Relaxed structures from a DFT study of AlH3(NEtMe2) adsorbed on hydroxylated α-Al2O3(0001), with 15.3 bridging OH per nm²

They can include metastable forms and reference structures, such as a clean host or a free molecule. Learned potentials proposed many of the starting structures, and made any amorphous part.

The free adsorbate (AlC4H14N), relaxed in r2SCAN+rVV10:
20
AlC4H14N
Al -1.989 -0.101 0.226
H -2.671 -0.709 -1.091
H -2.223 1.458 0.518
H -1.933 -1.082 1.489
C 0.929 0.3 1.892
C 0.828 0.792 0.463
N -0.044 -0.035 -0.421
C 0.472 -1.412 -0.546
C -0.059 0.596 -1.759
H 1.52 1.016 2.464
H 1.425 -0.668 1.965
H -0.053 0.219 2.356
H 0.403 1.797 0.447
H 1.823 0.839 0
H 0.434 -1.91 0.419
H -0.162 -1.959 -1.243
H 1.502 -1.403 -0.921
H -0.68 0.005 -2.427
H 0.96 0.662 -2.156
H -0.482 1.596 -1.675

A slab (Al50C4H35NO84), relaxed in r2SCAN+rVV10 with the first 35 atoms held:
174
Lattice="12.5758 0 0 -6.2879 10.891 0 0 0 28" pbc="T T F"
Al 0.001 0 5
Al 8.085 1.556 5
Al 3.594 3.112 5
Al -0.897 4.668 5
Al 7.187 6.224 5
Al 2.696 7.78 5
Al -1.796 9.335 5
O 11.002 0.59 5.137
O 1.299 1.069 5.137
O 3.871 1.453 5.137
O 6.511 2.146 5.137
O 9.383 2.625 5.137
O -0.621 3.009 5.137
O 2.019 3.702 5.137
O 4.892 4.181 5.137
O 7.464 4.565 5.137
O -2.472 5.258 5.137
O 0.401 5.737 5.137
O 2.972 6.121 5.137
O 5.612 6.814 5.137
O -4.091 7.293 5.137
O -1.519 7.677 5.137
O 1.121 8.369 5.137
O 3.994 8.848 5.137
O 6.565 9.233 5.137
O -3.37 9.925 5.137
O -0.498 10.404 5.137
O 2.074 10.789 5.137
Al 5.391 1.038 6.002
Al 0.899 2.594 6.002
Al 8.984 4.149 6.002
Al 4.492 5.705 6.002
Al 0.001 7.261 6.002
Al -4.49 8.817 6.002
Al 3.594 10.373 6.002
Al 2.695 0.52 6.28
Al 10.779 2.075 6.28
Al 6.289 3.631 6.283
Al 1.798 5.187 6.281
Al -2.695 6.742 6.282
Al 5.39 8.298 6.282
Al 0.901 9.854 6.28
O 4.276 0.064 7.28
O 6.787 0.557 7.278
O 9.597 0.932 7.278
O -0.219 1.622 7.276
O 2.298 2.115 7.277
O 5.104 2.486 7.282
O 7.869 3.178 7.279
O 10.382 3.672 7.277
O 0.614 4.045 7.278
O 3.378 4.732 7.281
O 5.891 5.225 7.281
O 8.7 5.602 7.28
O -1.114 6.29 7.279
O 1.4 6.782 7.278
O 4.21 7.155 7.279
O 6.972 7.844 7.282
O -3.093 8.342 7.281
O -0.281 8.714 7.279
O 2.48 9.399 7.28
O 4.992 9.893 7.276
O -4.772 10.267 7.282
Al 12.573 -0.001 8.147
Al -1.791 9.335 8.141
Al 8.086 1.555 8.15
Al 3.592 3.111 8.157
Al -0.899 4.668 8.151
Al 7.188 6.222 8.156
Al 2.699 7.776 8.152
Al 5.39 1.041 8.61
Al 0.893 2.6 8.606
Al 8.98 4.15 8.613
Al 4.492 5.7 8.616
Al 0.002 7.259 8.611
Al -4.493 8.818 8.615
Al 3.588 10.371 8.612
O 1.097 0.964 9.446
O 8.359 0.118 9.464
O 11.182 0.474 9.467
O 3.862 1.655 9.47
O 6.701 2.036 9.458
O 9.2 2.519 9.464
O -0.623 3.233 9.462
O 2.206 3.587 9.463
O 4.704 4.064 9.471
O 7.465 4.789 9.468
O -2.289 5.145 9.469
O 0.216 5.631 9.465
O 2.974 6.341 9.464
O 5.798 6.699 9.47
O 8.301 7.191 9.472
O -1.527 7.896 9.451
O 1.309 8.256 9.465
O 3.81 8.742 9.466
O 6.563 9.454 9.462
O -3.177 9.826 9.484
O -0.69 10.303 9.477
Al 2.656 0.528 10.359
Al 10.781 2.071 10.386
Al 6.293 3.628 10.398
Al 1.802 5.181 10.387
Al -2.695 6.737 10.396
Al 5.393 8.294 10.388
Al 0.911 9.848 10.401
Al 12.552 0.015 10.721
Al 8.068 1.575 10.718
Al 3.578 3.125 10.739
Al -0.919 4.687 10.721
Al 7.166 6.241 10.732
Al 2.676 7.798 10.724
Al -1.801 9.326 10.697
O 5.125 2.651 11.539
O -0.264 8.864 11.538
O 6.919 0.452 11.583
H 4.909 0.604 11.56
O 9.605 1.095 11.566
O -0.421 1.542 11.62
O 2.435 1.988 11.562
H 0.328 2.163 11.628
O 7.666 3.092 11.629
O -2.044 3.553 11.608
O 0.62 4.21 11.571
O 3.167 4.646 11.632
O 6.033 5.112 11.602
O 8.709 5.773 11.577
O -1.319 6.208 11.624
O 1.553 6.663 11.61
H -0.569 6.826 11.648
O 4.217 7.324 11.571
O 6.768 7.768 11.632
O -2.935 8.237 11.609
H 7.52 8.384 11.646
O 2.277 9.32 11.628
O 5.15 9.776 11.617
O -4.755 10.447 11.551
H 8.418 3.707 11.66
H 3.93 5.248 11.661
H 3.024 9.941 11.657
O -2.131 10.879 11.716
H -1.648 3.267 12.434
H 6.362 4.805 12.449
H 1.955 6.379 12.435
H 5.558 9.491 12.438
H 7.19 0.217 12.473
H 9.765 1.349 12.474
H 2.557 1.751 12.488
H 5.327 2.579 12.474
H 0.777 4.496 12.471
H 8.879 6.041 12.479
H 4.379 7.596 12.474
H -2.543 8.02 12.461
H -0.186 9.031 12.48
H -4.588 10.72 12.467
Al -2.201 10.815 13.708
H 2.513 0.379 13.757
H -1.65 9.297 13.812
H 5.166 1.109 13.94
H -3.97 8.663 14.609
C -3.892 8.623 15.695
H 2.889 1.711 15.892
N -2.483 10.717 15.921
H -3.069 7.956 15.953
H -4.553 10.641 15.95
H 7.765 8.18 16.083
H 4.632 1.733 16.198
H -1.214 9.058 16.164
H -0.418 10.63 16.222
C -3.731 10.008 16.292
C 3.704 1.206 16.412
C -1.309 10.079 16.525
H -3.787 9.96 17.39
H 3.51 1.225 17.492
H -1.379 10.08 17.621

A slab (Al50C4H35NO84), relaxed in r2SCAN+rVV10 with the first 35 atoms held:
174
Lattice="12.5758 0 0 -6.2879 10.891 0 0 0 28" pbc="T T F"
Al 0.001 0 5
Al 8.085 1.556 5
Al 3.594 3.112 5
Al -0.897 4.668 5
Al 7.187 6.224 5
Al 2.696 7.78 5
Al -1.796 9.335 5
O 11.002 0.59 5.137
O 1.299 1.069 5.137
O 3.871 1.453 5.137
O 6.511 2.146 5.137
O 9.383 2.625 5.137
O -0.621 3.009 5.137
O 2.019 3.702 5.137
O 4.892 4.181 5.137
O 7.464 4.565 5.137
O -2.472 5.258 5.137
O 0.401 5.737 5.137
O 2.972 6.121 5.137
O 5.612 6.814 5.137
O -4.091 7.293 5.137
O -1.519 7.677 5.137
O 1.121 8.369 5.137
O 3.994 8.848 5.137
O 6.565 9.233 5.137
O -3.37 9.925 5.137
O -0.498 10.404 5.137
O 2.074 10.789 5.137
Al 5.391 1.038 6.002
Al 0.899 2.594 6.002
Al 8.984 4.149 6.002
Al 4.492 5.705 6.002
Al 0.001 7.261 6.002
Al -4.49 8.817 6.002
Al 3.594 10.373 6.002
Al 2.695 0.52 6.28
Al 10.78 2.075 6.28
Al 6.289 3.632 6.282
Al 1.798 5.187 6.281
Al -2.695 6.742 6.282
Al 5.39 8.298 6.282
Al 0.901 9.854 6.28
O 4.276 0.064 7.28
O 6.788 0.557 7.278
O 9.597 0.933 7.278
O -0.219 1.623 7.276
O 2.298 2.115 7.277
O 5.104 2.487 7.281
O 7.87 3.178 7.279
O 10.382 3.672 7.277
O 0.614 4.046 7.278
O 3.378 4.732 7.281
O 5.891 5.226 7.281
O 8.7 5.602 7.28
O -1.114 6.29 7.28
O 1.4 6.783 7.278
O 4.21 7.155 7.279
O 6.972 7.845 7.282
O -3.093 8.342 7.282
O -0.281 8.714 7.279
O 2.48 9.4 7.28
O 4.992 9.894 7.277
O -4.772 10.268 7.282
Al 12.573 0 8.148
Al 8.086 1.556 8.149
Al -1.791 9.336 8.141
Al 3.592 3.111 8.156
Al -0.899 4.668 8.151
Al 7.189 6.223 8.156
Al 2.699 7.777 8.152
Al 5.391 1.042 8.609
Al 0.893 2.601 8.606
Al 8.981 4.151 8.613
Al 4.492 5.701 8.615
Al 0.002 7.26 8.611
Al -4.492 8.818 8.615
Al 3.589 10.372 8.612
O 1.098 0.965 9.446
O 8.36 0.119 9.464
O 11.183 0.475 9.467
O 3.862 1.656 9.468
O 6.703 2.038 9.456
O 9.201 2.52 9.463
O -0.622 3.234 9.462
O 2.206 3.589 9.463
O 4.705 4.066 9.47
O 7.466 4.79 9.468
O -2.288 5.146 9.469
O 0.216 5.632 9.465
O 2.974 6.343 9.464
O 5.799 6.7 9.47
O 8.302 7.192 9.472
O -1.527 7.897 9.453
O 1.309 8.257 9.466
O 3.811 8.743 9.466
O 6.565 9.455 9.463
O -3.178 9.827 9.485
O -0.69 10.303 9.477
Al 2.658 0.53 10.359
Al 10.782 2.072 10.385
Al 6.294 3.629 10.398
Al 1.803 5.183 10.386
Al -2.694 6.737 10.398
Al 5.393 8.295 10.389
Al 0.911 9.849 10.401
Al 12.553 0.017 10.722
Al 8.069 1.577 10.716
Al 3.579 3.128 10.738
Al -0.919 4.688 10.721
Al 7.167 6.242 10.733
Al 2.677 7.8 10.724
Al -1.802 9.326 10.699
H 4.917 0.6 11.545
O 5.126 2.659 11.536
O -0.265 8.867 11.542
O 6.917 0.455 11.576
O 9.605 1.096 11.565
O -0.42 1.543 11.62
O 2.435 1.991 11.56
H 0.328 2.165 11.627
O 7.667 3.092 11.628
O -2.043 3.554 11.608
O 0.621 4.211 11.571
O 3.166 4.649 11.631
O 6.033 5.115 11.601
O 8.71 5.773 11.576
O -1.319 6.209 11.624
O 1.553 6.665 11.61
H -0.569 6.826 11.649
O 4.217 7.326 11.571
O 6.769 7.769 11.632
O -2.937 8.239 11.609
H 7.522 8.384 11.648
O 2.276 9.321 11.628
O 5.151 9.777 11.617
O -4.753 10.451 11.557
H 8.419 3.708 11.66
H 3.93 5.251 11.66
H 3.022 9.944 11.659
O -2.128 10.884 11.712
H -1.647 3.267 12.434
H 6.356 4.804 12.449
H 1.956 6.379 12.434
H 5.56 9.491 12.438
H 7.173 0.232 12.473
H 9.764 1.35 12.473
H 2.554 1.755 12.487
H 5.335 2.542 12.465
H 0.777 4.498 12.471
H 8.881 6.037 12.48
H 4.379 7.597 12.474
H -2.555 8.026 12.467
H -0.174 9.031 12.483
H -4.592 10.733 12.47
Al -2.175 10.866 13.705
H 2.544 0.441 13.767
H 5.236 1.131 13.865
H -1.68 9.332 13.857
H -3.911 8.799 14.868
H 3.039 1.944 15.796
N 3.915 0.044 15.931
H 1.848 0.016 16.038
H 4.794 1.946 16.017
C -3.823 8.861 15.952
H -1.124 9.271 16.239
H -0.3 10.828 16.152
C 3.867 1.461 16.315
H -3.015 8.2 16.265
H -4.748 8.482 16.39
C -3.618 10.292 16.41
C -1.186 10.317 16.53
H 3.726 1.567 17.399
H -3.636 10.347 17.509
H -1.209 10.397 17.625

A slab (Al50C4H35NO84), relaxed in r2SCAN+rVV10 with the first 35 atoms held:
174
Lattice="12.5758 0 0 -6.2879 10.891 0 0 0 28" pbc="T T F"
Al 0.001 0 5
Al 8.085 1.556 5
Al 3.594 3.112 5
Al -0.897 4.668 5
Al 7.187 6.224 5
Al 2.696 7.78 5
Al -1.796 9.335 5
O 11.002 0.59 5.137
O 1.299 1.069 5.137
O 3.871 1.453 5.137
O 6.511 2.146 5.137
O 9.383 2.625 5.137
O -0.621 3.009 5.137
O 2.019 3.702 5.137
O 4.892 4.181 5.137
O 7.464 4.565 5.137
O -2.472 5.258 5.137
O 0.401 5.737 5.137
O 2.972 6.121 5.137
O 5.612 6.814 5.137
O -4.091 7.293 5.137
O -1.519 7.677 5.137
O 1.121 8.369 5.137
O 3.994 8.848 5.137
O 6.565 9.233 5.137
O -3.37 9.925 5.137
O -0.498 10.404 5.137
O 2.074 10.789 5.137
Al 5.391 1.038 6.002
Al 0.899 2.594 6.002
Al 8.984 4.149 6.002
Al 4.492 5.705 6.002
Al 0.001 7.261 6.002
Al -4.49 8.817 6.002
Al 3.594 10.373 6.002
Al 2.695 0.52 6.28
Al 10.779 2.075 6.28
Al 6.289 3.632 6.282
Al 1.798 5.187 6.281
Al -2.695 6.742 6.281
Al 5.391 8.298 6.282
Al 0.9 9.854 6.28
O 4.276 0.064 7.28
O 6.787 0.557 7.278
O 9.597 0.932 7.278
O -0.219 1.622 7.276
O 2.297 2.115 7.277
O 5.104 2.486 7.282
O 7.869 3.178 7.279
O 10.382 3.672 7.277
O 0.614 4.046 7.278
O 3.378 4.732 7.28
O 5.891 5.225 7.281
O 8.7 5.602 7.28
O -1.114 6.29 7.279
O 1.4 6.782 7.278
O 4.21 7.155 7.279
O 6.972 7.845 7.282
O -3.093 8.342 7.282
O -0.281 8.714 7.28
O 2.48 9.4 7.28
O 4.992 9.894 7.276
O -4.772 10.268 7.282
Al 12.573 -0.001 8.147
Al 8.086 1.555 8.149
Al -1.792 9.336 8.142
Al 3.591 3.111 8.156
Al -0.899 4.668 8.151
Al 7.188 6.223 8.156
Al 2.699 7.776 8.152
Al 5.39 1.042 8.61
Al 0.893 2.601 8.606
Al 8.98 4.151 8.613
Al 4.492 5.701 8.615
Al 0.002 7.26 8.611
Al -4.492 8.818 8.615
Al 3.589 10.371 8.612
O 1.098 0.964 9.447
O 8.36 0.119 9.463
O 11.183 0.474 9.467
O 3.861 1.655 9.469
O 6.702 2.037 9.456
O 9.201 2.519 9.463
O -0.623 3.234 9.462
O 2.206 3.588 9.463
O 4.704 4.065 9.469
O 7.465 4.79 9.467
O -2.288 5.146 9.468
O 0.216 5.632 9.465
O 2.974 6.342 9.464
O 5.798 6.7 9.469
O 8.301 7.191 9.471
O -1.527 7.897 9.453
O 1.309 8.257 9.465
O 3.81 8.743 9.466
O 6.564 9.455 9.462
O -3.177 9.827 9.485
O -0.691 10.303 9.479
Al 2.656 0.529 10.359
Al 10.781 2.072 10.385
Al 6.293 3.629 10.398
Al 1.802 5.182 10.386
Al -2.695 6.737 10.398
Al 5.393 8.295 10.388
Al 0.911 9.849 10.4
Al 12.553 0.016 10.722
Al 8.069 1.577 10.717
Al 3.578 3.127 10.738
Al -0.919 4.687 10.72
Al 7.166 6.242 10.732
Al 2.677 7.799 10.723
Al -1.802 9.325 10.7
O 5.125 2.659 11.534
O -0.264 8.865 11.542
O 6.919 0.453 11.579
H 4.915 0.597 11.552
O 9.605 1.095 11.565
O -0.421 1.543 11.62
O 2.436 1.99 11.562
H 0.327 2.165 11.628
O 7.667 3.093 11.627
O -2.044 3.553 11.608
O 0.62 4.211 11.572
O 3.166 4.648 11.631
O 6.032 5.115 11.6
O 8.709 5.773 11.575
O -1.32 6.208 11.624
O 1.553 6.665 11.611
H -0.57 6.826 11.649
O 4.217 7.325 11.57
O 6.768 7.768 11.631
O -2.94 8.239 11.605
H 7.521 8.383 11.647
O 2.276 9.321 11.628
O 5.15 9.777 11.617
O -4.754 10.45 11.555
H 8.419 3.709 11.659
H 3.93 5.249 11.659
H 3.023 9.942 11.657
O -2.129 10.88 11.719
H -1.647 3.266 12.433
H 6.353 4.803 12.448
H 1.958 6.378 12.433
H 5.559 9.49 12.437
H 7.188 0.224 12.471
H 9.766 1.35 12.473
H 2.555 1.759 12.489
H 5.329 2.534 12.464
H 0.774 4.501 12.47
H 8.881 6.034 12.479
H 4.38 7.595 12.473
H -2.575 8.032 12.471
H -0.166 9.021 12.483
H -4.59 10.719 12.471
Al -2.178 10.867 13.71
H 2.533 0.4 13.792
H 5.192 1.175 13.856
H -1.7 9.325 13.871
H 2.645 1.581 15.845
H -4.224 10.114 15.835
N -2.288 10.887 15.934
H 6.028 0.402 16.003
H -2.948 8.902 16.03
H -0.678 9.587 16.002
H 4.337 2.058 16.057
C -3.284 9.892 16.34
C 3.577 1.335 16.354
C -0.938 10.555 16.437
H 3.415 1.394 17.436
H -3.455 9.897 17.422
C -0.77 10.516 17.95
H 0.261 10.248 18.184
H 5.319 0.592 18.412
H -1.415 9.771 18.418

A slab (Al50C4H35NO84), relaxed in r2SCAN+rVV10 with the first 35 atoms held:
174
Lattice="12.5758 0 0 -6.2879 10.891 0 0 0 28" pbc="T T F"
Al 0.001 0 5
Al 8.085 1.556 5
Al 3.594 3.112 5
Al -0.897 4.668 5
Al 7.187 6.224 5
Al 2.696 7.78 5
Al -1.796 9.335 5
O 11.002 0.59 5.137
O 1.299 1.069 5.137
O 3.871 1.453 5.137
O 6.511 2.146 5.137
O 9.383 2.625 5.137
O -0.621 3.009 5.137
O 2.019 3.702 5.137
O 4.892 4.181 5.137
O 7.464 4.565 5.137
O -2.472 5.258 5.137
O 0.401 5.737 5.137
O 2.972 6.121 5.137
O 5.612 6.814 5.137
O -4.091 7.293 5.137
O -1.519 7.677 5.137
O 1.121 8.369 5.137
O 3.994 8.848 5.137
O 6.565 9.233 5.137
O -3.37 9.925 5.137
O -0.498 10.404 5.137
O 2.074 10.789 5.137
Al 5.391 1.038 6.002
Al 0.899 2.594 6.002
Al 8.984 4.149 6.002
Al 4.492 5.705 6.002
Al 0.001 7.261 6.002
Al -4.49 8.817 6.002
Al 3.594 10.373 6.002
Al 2.695 0.52 6.28
Al 10.779 2.075 6.28
Al 6.289 3.632 6.282
Al 1.798 5.187 6.281
Al -2.695 6.742 6.282
Al 5.39 8.298 6.282
Al 0.9 9.854 6.28
O 4.276 0.064 7.28
O 6.787 0.556 7.278
O 9.597 0.932 7.278
O -0.219 1.622 7.276
O 2.297 2.115 7.277
O 5.104 2.487 7.282
O 7.869 3.178 7.278
O 10.382 3.672 7.277
O 0.614 4.046 7.278
O 3.378 4.732 7.281
O 5.891 5.225 7.281
O 8.7 5.602 7.28
O -1.114 6.29 7.28
O 1.4 6.782 7.278
O 4.21 7.155 7.279
O 6.972 7.844 7.282
O -3.093 8.342 7.282
O -0.281 8.714 7.28
O 2.479 9.399 7.28
O 4.992 9.893 7.277
O -4.772 10.267 7.281
Al 12.573 -0.001 8.147
Al 8.085 1.555 8.149
Al -1.792 9.335 8.142
Al 3.592 3.111 8.157
Al -0.899 4.668 8.151
Al 7.188 6.222 8.156
Al 2.699 7.776 8.152
Al 5.39 1.042 8.61
Al 0.893 2.601 8.606
Al 8.98 4.151 8.613
Al 4.492 5.7 8.616
Al 0.002 7.26 8.612
Al -4.493 8.817 8.615
Al 3.589 10.371 8.612
O 1.097 0.964 9.445
O 8.36 0.118 9.463
O 11.183 0.474 9.467
O 3.861 1.655 9.468
O 6.702 2.037 9.455
O 9.201 2.519 9.463
O -0.622 3.233 9.462
O 2.206 3.588 9.464
O 4.703 4.065 9.47
O 7.465 4.79 9.467
O -2.288 5.145 9.469
O 0.216 5.631 9.465
O 2.974 6.342 9.465
O 5.798 6.7 9.47
O 8.301 7.19 9.471
O -1.527 7.897 9.454
O 1.308 8.256 9.466
O 3.81 8.742 9.466
O 6.564 9.455 9.462
O -3.177 9.827 9.483
O -0.691 10.302 9.48
Al 2.656 0.528 10.357
Al 10.781 2.071 10.385
Al 6.293 3.629 10.398
Al 1.802 5.182 10.387
Al -2.695 6.736 10.399
Al 5.393 8.295 10.389
Al 0.911 9.849 10.399
Al 12.553 0.016 10.722
Al 8.069 1.577 10.715
Al 3.578 3.126 10.739
Al -0.92 4.687 10.721
Al 7.166 6.242 10.732
Al 2.676 7.799 10.724
Al -1.804 9.325 10.701
H 4.918 0.591 11.547
O 5.126 2.662 11.536
O -0.266 8.867 11.545
O 6.917 0.455 11.575
O 9.604 1.095 11.565
O -0.421 1.543 11.62
O 2.434 1.988 11.56
H 0.327 2.164 11.627
O 7.667 3.092 11.628
O -2.044 3.553 11.608
O 0.62 4.211 11.572
O 3.165 4.647 11.633
O 6.032 5.115 11.6
O 8.708 5.771 11.576
O -1.321 6.207 11.625
O 1.553 6.664 11.612
O 4.217 7.325 11.571
O 6.768 7.768 11.63
O -2.943 8.238 11.601
H 7.521 8.383 11.646
O 2.274 9.32 11.629
O 5.15 9.777 11.617
O -4.754 10.45 11.553
H 8.418 3.708 11.66
H 3.93 5.247 11.662
H -0.572 6.825 11.651
H 3.02 9.943 11.66
O -2.129 10.88 11.716
H -1.647 3.266 12.434
H 6.351 4.802 12.449
H 1.96 6.376 12.433
H 5.56 9.49 12.437
H 7.176 0.234 12.472
H 9.763 1.352 12.472
H 2.542 1.743 12.486
H 5.34 2.515 12.459
H 0.773 4.501 12.471
H 8.88 6.033 12.48
H 4.38 7.596 12.474
H -2.593 8.044 12.476
H -0.155 9.019 12.485
H -4.589 10.718 12.47
Al -2.188 10.886 13.71
H 2.53 0.429 13.77
H 5.239 1.145 13.83
H -1.797 9.325 13.901
H 3.066 2.554 14.879
N 4.054 0.1 15.949
C 3.001 2.407 15.956
H -0.15 10.777 15.998
H -3.399 9.261 16.05
H -1.058 9.261 16.108
H -4.322 10.764 16.07
H 5.068 1.893 16.153
H 2.003 2.034 16.191
H 3.112 3.38 16.438
C -3.42 10.28 16.437
C -1.031 10.3 16.429
C 4.1 1.491 16.458
H -3.439 10.249 17.535
H -0.965 10.346 17.524
H 4.088 1.454 17.559

A slab (Al50C4H35NO84), relaxed in r2SCAN+rVV10 with the first 35 atoms held:
174
Lattice="12.5758 0 0 -6.2879 10.891 0 0 0 28" pbc="T T F"
Al 0.001 0 5
Al 8.085 1.556 5
Al 3.594 3.112 5
Al -0.897 4.668 5
Al 7.187 6.224 5
Al 2.696 7.78 5
Al -1.796 9.335 5
O 11.002 0.59 5.137
O 1.299 1.069 5.137
O 3.871 1.453 5.137
O 6.511 2.146 5.137
O 9.383 2.625 5.137
O -0.621 3.009 5.137
O 2.019 3.702 5.137
O 4.892 4.181 5.137
O 7.464 4.565 5.137
O -2.472 5.258 5.137
O 0.401 5.737 5.137
O 2.972 6.121 5.137
O 5.612 6.814 5.137
O -4.091 7.293 5.137
O -1.519 7.677 5.137
O 1.121 8.369 5.137
O 3.994 8.848 5.137
O 6.565 9.233 5.137
O -3.37 9.925 5.137
O -0.498 10.404 5.137
O 2.074 10.789 5.137
Al 5.391 1.038 6.002
Al 0.899 2.594 6.002
Al 8.984 4.149 6.002
Al 4.492 5.705 6.002
Al 0.001 7.261 6.002
Al -4.49 8.817 6.002
Al 3.594 10.373 6.002
Al 2.697 0.518 6.28
Al 10.779 2.075 6.281
Al 6.291 3.631 6.281
Al 1.796 5.187 6.281
Al -2.693 6.742 6.282
Al 5.391 8.297 6.28
Al 0.898 9.856 6.281
O 4.272 0.07 7.281
O 6.787 0.562 7.275
O 9.6 0.932 7.277
O -0.213 1.618 7.279
O 2.298 2.118 7.28
O 5.104 2.492 7.278
O 7.87 3.177 7.279
O 10.385 3.669 7.279
O 0.614 4.044 7.283
O 3.374 4.737 7.284
O 5.891 5.228 7.278
O 8.703 5.599 7.28
O -1.114 6.288 7.282
O 1.398 6.782 7.281
O 4.207 7.155 7.281
O 6.973 7.841 7.282
O -3.089 8.337 7.279
O -0.285 8.713 7.28
O 2.479 9.399 7.277
O 4.993 9.89 7.274
O -4.773 10.266 7.278
Al 3.595 3.116 8.147
Al 2.693 7.782 8.147
Al 6.289 10.884 8.143
Al 8.086 1.555 8.156
Al -0.899 4.667 8.159
Al 7.192 6.218 8.152
Al -1.795 9.338 8.157
Al 5.39 1.048 8.611
Al 0.898 2.591 8.606
Al 8.984 4.144 8.614
Al 4.491 5.713 8.612
Al -0.003 7.264 8.612
Al -4.485 8.808 8.613
Al 3.589 10.371 8.607
O 8.353 0.121 9.444
O 11.195 0.462 9.458
O 1.124 0.957 9.462
O 3.867 1.692 9.47
O 6.697 2.042 9.465
O 9.201 2.516 9.464
O -0.618 3.209 9.469
O 2.196 3.598 9.474
O 4.709 4.082 9.462
O 7.466 4.788 9.464
O -2.283 5.128 9.474
O 0.204 5.633 9.474
O 2.965 6.356 9.471
O 5.796 6.701 9.473
O 8.309 7.183 9.471
O -1.513 7.891 9.475
O 1.302 8.269 9.469
O 3.808 8.74 9.46
O 6.567 9.444 9.461
O -3.178 9.804 9.466
O -0.694 10.307 9.458
Al 2.712 0.515 10.367
Al 10.782 2.039 10.396
Al 6.3 3.627 10.39
Al 1.783 5.213 10.381
Al -2.675 6.726 10.395
Al 5.39 8.289 10.404
Al 0.886 9.891 10.38
Al 8.092 1.576 10.736
Al 3.581 3.166 10.71
Al -0.916 4.618 10.738
Al 7.174 6.244 10.722
Al 2.693 7.821 10.711
Al -1.798 9.35 10.74
Al 6.289 10.869 10.705
O -4.737 10.436 11.547
O 4.063 0.011 11.607
H 9.76 0.145 11.599
O 6.918 0.482 11.568
H 4.831 0.607 11.639
O 9.629 1.109 11.593
O -0.386 1.498 11.616
H 0.451 1.978 11.591
O 2.405 2.062 11.621
O 5.097 2.675 11.581
O 7.674 3.099 11.632
O 10.528 3.496 11.599
O 0.642 4.35 11.632
O 3.166 4.696 11.604
O 6.046 5.112 11.607
H 3.915 5.315 11.644
O 8.711 5.763 11.574
O 1.486 6.754 11.611
O 4.204 7.33 11.589
O 6.765 7.76 11.628
O -2.908 8.208 11.627
O -0.256 9.009 11.638
O 2.311 9.37 11.552
O 5.139 9.787 11.585
H 8.423 3.72 11.653
O -1.341 6.133 11.651
H -0.487 6.572 11.738
H 7.51 8.382 11.655
H 0.13 8.138 11.772
H 1.071 3.55 11.947
H 2.8 1.752 12.441
H 6.437 4.843 12.441
H 1.77 6.349 12.436
H 7.08 0.203 12.473
H 5.25 2.969 12.478
H -1.751 3.179 12.454
H 8.875 6.044 12.474
H 4.356 7.609 12.494
H -2.5 7.952 12.458
H 2.051 9.384 12.482
H 5.347 9.554 12.492
H -4.54 10.587 12.47
H 11.029 0.97 13.529
H 8.885 1.769 13.671
H 1.717 10.073 14.024
H 4.207 9.169 14.455
C 11.18 1.121 14.596
C 8.943 1.977 14.74
H -1.002 2.131 14.761
H 6.93 2.643 14.784
H 9.41 2.965 14.857
H 11.895 0.391 14.973
Al 2.936 9.949 15.07
H 7.111 0.98 15.333
N 9.891 0.969 15.316
C 7.564 1.973 15.366
H 7.564 2.325 16.398
H 2.486 9.527 16.543
C 10.12 1.23 16.754
H 10.489 2.252 16.889
H 10.862 0.526 17.13
H 9.201 1.088 17.314
